Relaxed surfaces of NiO2Li3F3Mg (P4/nmm)

Miller indices refer to the conventional cell with roughly a = 2.9 Å, c = 20.2 Å. A slab's termination, or an adsorbate's site, needn't be the most stable one. Unless it was free, the lattice is the bulk crystal's, which may come from another functional.

A (001) slab (12 F, 12 Li, 4 Mg, 4 Ni and 8 O atoms), relaxed in r2SCAN with the first 16 atoms held:
40
Lattice="2.9155 0 0 0 5.8273 0 0 0 32.5759" pbc="T T F"
Li 0.729 0.724 13.021
F 2.187 2.181 13.029
Li 0.729 3.638 13.021
F 2.187 5.095 13.029
F 0.729 0.724 14.973
Li 2.187 2.181 15.009
F 0.729 3.638 14.973
Li 2.187 5.095 15.009
O 2.187 2.181 17.024
O 2.187 5.095 17.024
Mg 0.729 0.725 17.079
Mg 0.729 3.638 17.079
Ni 2.187 2.181 19.145
Ni 2.187 5.095 19.145
O 0.729 0.726 19.161
O 0.729 3.639 19.161
F 0.729 0.724 7.139
F 0.729 3.638 7.139
Li 2.187 2.181 7.201
Li 2.187 5.095 7.201
Li 0.729 0.725 9.102
F 2.187 2.181 9.116
Li 0.729 3.638 9.102
F 2.187 5.095 9.116
F 0.729 0.724 11.066
Li 2.187 2.181 11.07
F 0.729 3.638 11.066
Li 2.187 5.095 11.07
Ni 0.729 0.716 21.242
O 2.187 2.172 21.228
Ni 0.729 3.63 21.242
O 2.187 5.086 21.228
Mg 2.187 2.173 23.313
Mg 2.187 5.087 23.313
O 0.729 0.716 23.36
O 0.729 3.63 23.36
Li 0.729 0.716 25.326
Li 0.729 3.63 25.326
F 2.187 2.173 25.425
F 2.187 5.087 25.425

A (001) slab (12 F, 12 Li, 4 Mg, 4 Ni and 8 O atoms), relaxed in r2SCAN:
40
Lattice="2.9155 0 0 0 5.8273 0 0 0 32.5668" pbc="T T F"
F 0.729 0.725 7.137
F 0.729 3.638 7.137
Li 2.187 2.182 7.2
Li 2.187 5.095 7.2
Li 0.729 0.725 9.096
F 2.187 2.182 9.117
Li 0.729 3.639 9.096
F 2.187 5.095 9.117
F 0.729 0.725 11.057
Li 2.187 2.182 11.097
F 0.729 3.638 11.057
Li 2.187 5.095 11.097
O 2.187 2.182 13.112
O 2.187 5.095 13.112
Mg 0.729 0.725 13.167
Mg 0.729 3.638 13.167
O 0.729 0.726 15.249
Ni 2.187 2.182 15.234
O 0.729 3.64 15.249
Ni 2.187 5.095 15.234
Ni 0.729 0.716 17.333
O 2.187 2.172 17.317
Ni 0.729 3.63 17.333
O 2.187 5.086 17.317
Mg 2.187 2.173 19.4
Mg 2.187 5.087 19.4
O 0.729 0.716 19.455
O 0.729 3.63 19.455
Li 0.729 0.716 21.47
F 2.187 2.173 21.51
Li 0.729 3.63 21.47
F 2.187 5.087 21.51
F 0.729 0.716 23.45
F 0.729 3.63 23.45
Li 2.187 2.173 23.47
Li 2.187 5.087 23.47
Li 0.729 0.716 25.366
F 2.187 2.173 25.43
Li 0.729 3.63 25.366
F 2.187 5.087 25.43
